Relaxed surfaces of Hf3Os2Au2 (R3)

Miller indices refer to the conventional cell with roughly a = 12.4 Å, c = 5.5 Å. A slab's termination, or an adsorbate's site, needn't be the most stable one. Unless it was free, the lattice is the bulk crystal's, which may come from another functional.

A (11-20) slab (8 Au, 12 Hf and 8 Os atoms), relaxed in r2SCAN with the first 11 atoms held:
28
Lattice="5.6357 0 0 1.8786 7.161 0 0 0 26.7598" pbc="T T F"
Au 5.467 3.091 11.421
Os 3.921 0.568 11.908
Hf 1.144 0.45 12.11
Au 3.589 4.897 12.853
Hf 6.399 5.365 13.058
Au 1.71 2.754 13.702
Hf 4.52 2.342 14.005
Au 2.766 0 14.726
Os 5.617 0 14.726
Os 5.8 4.437 15.642
Hf 3.022 4.671 15.644
Au 5.574 6.235 7.715
Hf 2.714 5.987 7.95
Au 6.54 3.496 8.598
Os 3.748 3.748 8.74
Hf 4.839 1.136 9.336
Os 1.944 0.885 9.447
Hf 4.882 5.64 10.259
Os 2.024 5.76 10.452
Hf 2.643 3.05 10.923
Hf 1.254 1.895 16.405
Os 4.006 2.07 16.609
Hf 6.398 6.588 17.14
Os 2.121 3.962 18.008
Hf 4.933 4.049 18.17
Au 3.515 6.453 18.269
Au 5.759 1.531 18.983
Hf 2.968 1.677 19.017

A (11-20) slab (8 Au, 12 Hf and 8 Os atoms), relaxed in r2SCAN with the first 14 atoms held:
28
Lattice="5.6357 0 0 1.8786 7.161 0 0 0 26.7598" pbc="T T F"
Au 5.574 6.235 6.465
Hf 2.714 5.987 6.7
Au 6.54 3.496 7.348
Os 3.748 3.748 7.49
Hf 4.839 1.136 8.086
Os 1.944 0.885 8.197
Hf 4.882 5.64 9.009
Os 2.024 5.76 9.202
Hf 2.643 3.05 9.673
Au 5.467 3.091 10.171
Os 3.921 0.568 10.658
Hf 1.144 0.45 10.86
Au 3.589 4.897 11.603
Hf 6.399 5.365 11.808
Au 1.731 2.78 12.512
Hf 4.525 2.346 12.72
Au 4.575 7.156 13.427
Os 7.392 7.127 13.518
Os 5.705 4.401 14.361
Hf 2.985 4.79 14.448
Hf 1.154 1.875 15.153
Os 3.899 2.038 15.334
Hf 6.261 6.563 15.899
Os 2.022 3.94 16.751
Hf 4.838 3.998 16.911
Au 3.409 6.407 17.059
Au 5.658 1.487 17.734
Hf 2.869 1.654 17.752

A (11-20) slab (8 Au, 12 Hf and 8 Os atoms), relaxed in r2SCAN with the first 14 atoms held:
28
Lattice="5.6357 0 0 1.8786 7.161 0 0 0 26.7598" pbc="T T F"
Au 5.759 1.531 6.527
Hf 2.968 1.677 6.492
Au 3.515 6.453 7.241
Hf 4.933 4.049 7.339
Os 2.121 3.962 7.502
Hf 6.398 6.588 8.37
Os 4.006 2.07 8.901
Hf 1.254 1.895 9.105
Os 5.8 4.437 9.867
Hf 3.022 4.671 9.865
Au 2.766 0 10.784
Os 5.617 0 10.784
Hf 4.52 2.342 11.505
Au 1.71 2.754 11.808
Hf 6.414 5.377 12.463
Au 3.603 4.967 12.645
Hf 1.147 0.503 13.483
Os 3.95 0.598 13.638
Au 5.472 3.073 14.017
Hf 2.66 3.098 14.589
Os 2.045 5.786 15.085
Hf 4.904 5.643 15.268
Os 1.964 0.924 16.084
Hf 4.852 1.177 16.193
Os 3.738 3.775 16.788
Au 6.527 3.526 16.902
Hf 2.734 6.021 17.579
Au 5.594 6.272 17.805

A (11-20) slab with H added as an adsorbate (16 Au, 1 H, 24 Hf and 16 Os atoms), relaxed in r2SCAN with the first 28 atoms held:
57
Lattice="-3.7571 7.161 0 -7.5142 -7.161 0 0 0 26.7598" pbc="T T F"
Au -7.576 -0.926 6.465
Au -1.94 -0.926 6.465
Hf -10.436 -1.175 6.7
Hf -4.8 -1.175 6.7
Au -6.61 -3.665 7.348
Au -4.731 3.496 7.348
Os -9.402 -3.413 7.49
Os -3.767 -3.413 7.49
Hf -6.433 1.136 8.086
Hf -0.797 1.136 8.086
Os -9.327 0.885 8.197
Os -3.691 0.885 8.197
Hf -8.268 -1.521 9.009
Hf -2.632 -1.521 9.009
Os -5.49 -1.401 9.202
Os -3.611 5.76 9.202
Hf -4.871 -4.111 9.673
Hf -2.993 3.05 9.673
Au -7.683 -4.07 10.171
Au -5.804 3.091 10.171
Os -7.35 0.568 10.658
Os -1.715 0.568 10.658
Hf -10.128 0.45 10.86
Hf -4.492 0.45 10.86
Au -9.561 -2.264 11.603
Au -3.926 -2.264 11.603
Hf -6.751 -1.796 11.808
Hf -4.873 5.365 11.808
Au -5.783 -4.379 12.513
Au -3.904 2.777 12.512
Hf -8.623 -4.818 12.719
Hf -6.745 2.341 12.717
Au -8.575 -0.009 13.439
Au -2.942 -0.013 13.428
Os -5.762 -0.03 13.527
Os -0.123 -0.034 13.513
Os -7.444 -2.762 14.367
Hf -4.526 -2.378 14.438
Os -5.57 4.406 14.36
Hf -2.657 4.786 14.44
Hf -6.367 -5.297 15.149
Hf -4.488 1.872 15.151
Os -7.388 2.041 15.332
Os -1.749 2.037 15.33
Hf -6.869 -0.591 15.922
Hf -1.245 -0.598 15.905
Os -3.621 3.947 16.745
Os -5.499 -3.237 16.77
Hf -8.356 -3.164 16.904
Hf -6.435 3.998 16.91
Au -4.051 -0.721 17.003
Au -9.747 -0.742 17.059
H -6.553 -2.131 17.608
Au -7.493 -5.66 17.731
Au -5.609 1.489 17.727
Hf -8.4 1.651 17.755
Hf -2.767 1.664 17.763

A (11-20) slab with H added as an adsorbate (16 Au, 1 H, 24 Hf and 16 Os atoms), relaxed in r2SCAN with the first 28 atoms held:
57
Lattice="-3.7571 7.161 0 -7.5142 -7.161 0 0 0 26.7598" pbc="T T F"
Au -7.391 -5.63 6.527
Au -5.512 1.531 6.527
Hf -8.303 1.677 6.492
Hf -2.668 1.677 6.492
Au -9.635 -0.708 7.241
Au -4 -0.708 7.241
Hf -8.217 -3.112 7.339
Hf -6.338 4.049 7.339
Os -5.394 -3.199 7.502
Os -3.515 3.962 7.502
Hf -6.751 -0.573 8.37
Hf -1.116 -0.573 8.37
Os -7.266 2.07 8.901
Os -1.63 2.07 8.901
Hf -6.261 -5.266 9.105
Hf -4.382 1.895 9.105
Os -7.35 -2.724 9.867
Hf -4.492 -2.49 9.865
Os -5.472 4.437 9.867
Hf -2.613 4.671 9.865
Au -8.505 0 10.784
Os -5.654 0 10.784
Au -2.87 0 10.784
Os -0.019 0 10.784
Hf -8.63 -4.819 11.505
Hf -6.751 2.342 11.505
Au -5.804 -4.407 11.808
Au -3.926 2.754 11.808
Hf -6.734 -1.777 12.464
Hf -4.865 5.376 12.464
Au -9.548 -2.196 12.636
Au -3.914 -2.186 12.653
Hf -10.131 0.499 13.472
Hf -4.493 0.5 13.496
Os -7.322 0.597 13.639
Os -1.687 0.604 13.643
Au -7.678 -4.083 14.01
Au -5.799 3.075 14.035
Hf -4.856 -4.068 14.576
Hf -2.969 3.095 14.586
Os -5.447 -1.378 15.113
Os -3.585 5.786 15.069
Hf -8.242 -1.507 15.25
Hf -2.605 -1.514 15.293
Os -9.33 0.922 16.074
Os -3.676 0.917 16.103
Hf -6.421 1.192 16.237
Hf -0.788 1.189 16.185
Os -3.816 -3.464 16.81
Os -9.402 -3.37 16.79
Au -6.638 -3.654 16.889
Au -4.699 3.599 16.859
Hf -4.76 -1.154 17.596
Hf -10.404 -1.122 17.57
Au -7.547 -0.943 17.788
Au -1.908 -0.828 17.825
H -7.02 2.474 17.844

A (10-10) slab (12 Au, 18 Hf and 12 Os atoms), relaxed in r2SCAN with the first 16 atoms held:
42
Lattice="5.6357 0 0 0 12.4033 0 0 0 25.515" pbc="T T F"
Au 3.589 10.531 10.854
Hf 3.022 0.918 11.081
Os 0.164 0.916 11.314
Os 2.042 3.384 11.602
Hf 4.901 3.586 11.721
Au 0.887 6.202 12.171
Os 3.738 6.202 12.171
Hf 2.642 8.591 12.717
Au 5.467 9.099 12.66
Au 1.71 11.379 12.997
Hf 4.52 11.682 13.409
Os 3.921 1.901 13.595
Hf 1.144 1.698 13.71
Hf 2.642 4.534 13.966
Au 5.467 4.329 14.434
Hf 4.901 7.12 14.661
Hf 1.155 7.321 7.656
Os 3.794 7.211 7.928
Os 0.359 9.739 8.182
Hf 3.089 9.789 8.169
Au 4.683 12.333 8.633
Au 5.4 5.009 8.713
Os 1.904 12.388 8.84
Au 3.651 2.785 9.125
Hf 0.832 2.356 9.174
Hf 2.564 5.472 9.777
Os 2.005 8.114 10.096
Hf 4.887 7.787 10.16
Hf 0.775 10.726 10.471
Os 2.08 7.101 14.934
Os 3.887 9.638 15.164
Hf 1.114 9.813 15.294
Au 2.771 0.052 15.747
Os 0.001 12.361 15.674
Hf 4.481 2.315 16.159
Au 1.711 2.878 16.26
Au 3.746 5.191 16.599
Hf 0.942 5.584 16.861
Os 0.118 8.138 17.05
Hf 3.023 7.989 17.251
Hf 4.585 10.69 17.448
Au 1.808 10.495 17.858

A (10-10) slab (12 Au, 18 Hf and 12 Os atoms), relaxed in r2SCAN with the first 22 atoms held:
42
Lattice="5.6357 0 0 0 12.4033 0 0 0 25.515" pbc="T T F"
Hf 1.155 7.321 6.406
Os 3.794 7.211 6.678
Os 0.359 9.739 6.932
Hf 3.089 9.789 6.919
Au 4.683 12.333 7.383
Au 5.4 5.009 7.463
Os 1.904 12.388 7.59
Hf 0.832 2.356 7.924
Au 3.651 2.785 7.875
Hf 2.564 5.472 8.527
Os 2.005 8.114 8.846
Hf 4.887 7.787 8.91
Hf 0.775 10.726 9.221
Au 3.589 10.531 9.604
Hf 3.022 0.918 9.831
Os 0.164 0.916 10.064
Os 2.042 3.384 10.352
Hf 4.901 3.586 10.471
Au 0.887 6.202 10.921
Os 3.738 6.202 10.921
Au 5.467 9.099 11.41
Hf 2.642 8.591 11.467
Au 1.796 11.42 11.752
Hf 4.579 11.712 12.117
Os 3.981 1.947 12.412
Hf 1.187 1.745 12.485
Hf 2.688 4.574 12.767
Au 5.475 4.301 13.232
Hf 4.94 7.137 13.424
Os 2.114 7.125 13.698
Os 3.915 9.669 13.896
Hf 1.136 9.836 14.032
Os 0.038 12.387 14.412
Au 2.812 0.077 14.483
Hf 4.535 2.321 14.975
Au 1.765 2.905 15.037
Au 3.791 5.236 15.389
Hf 0.983 5.61 15.623
Os 0.147 8.169 15.801
Hf 3.049 8.032 16.004
Hf 4.611 10.725 16.182
Au 1.834 10.55 16.58

A (10-10) slab (12 Au, 18 Hf and 12 Os atoms), relaxed in r2SCAN with the first 20 atoms held:
42
Lattice="5.6357 0 0 0 12.4033 0 0 0 25.515" pbc="T T F"
Au 1.808 10.495 6.407
Hf 4.585 10.69 6.817
Hf 3.023 7.989 7.014
Os 0.118 8.138 7.215
Hf 0.942 5.584 7.404
Au 3.746 5.191 7.666
Au 1.711 2.878 8.005
Hf 4.481 2.315 8.106
Au 2.771 0.052 8.518
Os 0.001 12.361 8.591
Hf 1.114 9.813 8.971
Os 3.887 9.638 9.101
Os 2.08 7.101 9.331
Hf 4.901 7.12 9.604
Au 5.467 4.329 9.831
Hf 2.642 4.534 10.299
Hf 1.144 1.698 10.555
Os 3.921 1.901 10.67
Hf 4.52 11.682 10.856
Au 1.71 11.379 11.268
Hf 2.588 8.546 11.532
Au 5.435 9.051 11.586
Au 0.775 6.15 12.048
Os 3.593 6.141 12.146
Os 1.991 3.357 12.668
Hf 4.864 3.664 12.681
Os 0.136 0.955 12.951
Hf 2.991 0.847 13.209
Au 3.545 10.359 13.381
Hf 0.714 10.722 13.762
Hf 4.777 7.724 14.099
Os 1.879 8.042 14.142
Hf 2.411 5.413 14.513
Hf 0.75 2.305 15.124
Au 3.55 2.714 15.179
Os 1.834 12.347 15.432
Au 5.254 4.952 15.6
Au 4.601 12.276 15.61
Os 0.229 9.687 16.03
Hf 2.954 9.734 16.07
Os 3.655 7.167 16.335
Hf 1.02 7.29 16.617

A (10-10) slab with H added as an adsorbate (24 Au, 1 H, 36 Hf and 24 Os atoms), relaxed in r2SCAN with the first 40 atoms held:
85
Lattice="11.2714 0 0 0 12.4033 0 0 0 25.515" pbc="T T F"
Au 1.808 10.495 6.407
Au 7.444 10.495 6.407
Hf 4.585 10.69 6.817
Hf 10.22 10.69 6.817
Hf 3.023 7.989 7.014
Hf 8.659 7.989 7.014
Os 0.118 8.138 7.215
Os 5.754 8.138 7.215
Hf 0.942 5.584 7.404
Hf 6.577 5.584 7.404
Au 3.746 5.191 7.666
Au 9.382 5.191 7.666
Au 1.711 2.878 8.005
Au 7.347 2.878 8.005
Hf 4.481 2.315 8.106
Hf 10.117 2.315 8.106
Au 2.771 0.052 8.518
Au 8.407 0.052 8.518
Os 0.001 12.361 8.591
Os 5.636 12.361 8.591
Hf 1.114 9.813 8.971
Hf 6.75 9.813 8.971
Os 3.887 9.638 9.101
Os 9.523 9.638 9.101
Os 2.08 7.101 9.331
Os 7.716 7.101 9.331
Hf 4.901 7.12 9.604
Hf 10.537 7.12 9.604
Au 5.467 4.329 9.831
Au 11.103 4.329 9.831
Hf 2.642 4.534 10.299
Hf 8.277 4.534 10.299
Hf 1.144 1.698 10.555
Hf 6.78 1.698 10.555
Os 3.921 1.901 10.67
Os 9.557 1.901 10.67
Hf 4.52 11.682 10.856
Hf 10.156 11.682 10.856
Au 1.71 11.379 11.268
Au 7.346 11.379 11.268
Hf 8.226 8.544 11.525
Hf 2.593 8.552 11.53
Au 5.446 9.039 11.613
Au 11.077 9.045 11.592
Au 0.768 6.147 12.051
Os 3.588 6.146 12.146
Os 9.221 6.137 12.149
Au 6.405 6.152 12.055
Os 1.988 3.356 12.664
Os 7.621 3.363 12.665
Hf 4.855 3.666 12.679
Hf 10.493 3.662 12.688
Os 0.133 0.956 12.945
Os 5.769 0.961 12.944
Hf 2.991 0.848 13.211
Hf 8.618 0.846 13.201
Au 3.537 10.355 13.398
Au 9.166 10.358 13.375
Hf 0.706 10.73 13.752
Hf 6.339 10.74 13.761
Hf 4.749 7.72 14.125
Hf 10.391 7.735 14.095
Os 1.854 8.043 14.127
Os 7.503 8.023 14.144
Hf 2.397 5.426 14.524
Hf 8.022 5.405 14.513
Hf 0.742 2.293 15.119
Hf 6.362 2.312 15.124
Au 3.537 2.728 15.179
Au 9.165 2.681 15.183
Os 1.83 12.34 15.428
Os 7.463 12.371 15.427
Au 10.846 4.932 15.497
Au 5.257 4.966 15.615
Au 4.589 12.274 15.613
Au 10.227 12.282 15.611
Os 0.173 9.684 15.996
Os 5.812 9.661 16.002
Hf 2.895 9.698 16.081
Hf 8.547 9.754 16.07
Os 3.578 7.142 16.347
Os 9.311 7.223 16.4
Hf 0.902 7.271 16.631
Hf 6.67 7.296 16.621
H 10.331 6.908 17.747

A (10-10) slab with H added as an adsorbate (24 Au, 1 H, 36 Hf and 24 Os atoms), relaxed in r2SCAN with the first 44 atoms held:
85
Lattice="11.2714 0 0 0 12.4033 0 0 0 25.515" pbc="T T F"
Hf 1.155 7.321 6.406
Hf 6.791 7.321 6.406
Os 3.794 7.211 6.678
Os 9.43 7.211 6.678
Os 0.359 9.739 6.932
Os 5.995 9.739 6.932
Hf 3.089 9.789 6.919
Hf 8.724 9.789 6.919
Au 4.683 12.333 7.383
Au 10.319 12.333 7.383
Au 5.4 5.009 7.463
Au 11.036 5.009 7.463
Os 1.904 12.388 7.59
Os 7.539 12.388 7.59
Hf 0.832 2.356 7.924
Hf 6.468 2.356 7.924
Au 3.651 2.785 7.875
Au 9.286 2.785 7.875
Hf 2.564 5.472 8.527
Hf 8.199 5.472 8.527
Os 2.005 8.114 8.846
Os 7.64 8.114 8.846
Hf 4.887 7.787 8.91
Hf 10.522 7.787 8.91
Hf 0.775 10.726 9.221
Hf 6.41 10.726 9.221
Au 3.589 10.531 9.604
Au 9.224 10.531 9.604
Hf 3.022 0.918 9.831
Hf 8.658 0.918 9.831
Os 0.164 0.916 10.064
Os 5.8 0.916 10.064
Os 2.042 3.384 10.352
Os 7.678 3.384 10.352
Hf 4.901 3.586 10.471
Hf 10.537 3.586 10.471
Au 0.887 6.202 10.921
Os 3.738 6.202 10.921
Au 6.523 6.202 10.921
Os 9.374 6.202 10.921
Au 5.467 9.099 11.41
Au 11.103 9.099 11.41
Hf 2.642 8.591 11.467
Hf 8.277 8.591 11.467
Au 1.8 11.418 11.754
Au 7.436 11.417 11.755
Hf 4.581 11.717 12.114
Hf 10.218 11.708 12.116
Os 3.977 1.95 12.414
Os 9.612 1.94 12.412
Hf 1.185 1.744 12.481
Hf 6.821 1.749 12.481
Hf 2.677 4.586 12.765
Hf 8.315 4.577 12.761
Au 5.463 4.31 13.228
Au 11.096 4.275 13.233
Hf 4.95 7.145 13.424
Hf 10.574 7.129 13.415
Os 2.107 7.139 13.728
Os 7.753 7.129 13.704
Os 3.927 9.679 13.902
Os 9.574 9.657 13.913
Hf 1.134 9.844 14.026
Hf 6.78 9.836 14.028
Os 0.044 12.384 14.416
Os 5.683 12.397 14.406
Au 2.818 0.095 14.481
Au 8.455 0.067 14.474
Hf 4.541 2.332 14.976
Hf 10.174 2.309 14.982
Au 1.765 2.905 15.025
Au 7.405 2.9 15.027
Au 3.793 5.243 15.395
Au 9.422 5.231 15.383
Hf 0.985 5.588 15.587
Hf 6.615 5.609 15.622
Os 0.098 8.196 15.834
Os 5.793 8.177 15.808
Hf 8.681 8.024 16.022
Hf 3.092 8.067 15.998
Hf 10.255 10.723 16.202
Hf 4.628 10.753 16.185
Au 7.472 10.548 16.579
Au 1.852 10.585 16.552
H 1.106 7.255 16.96
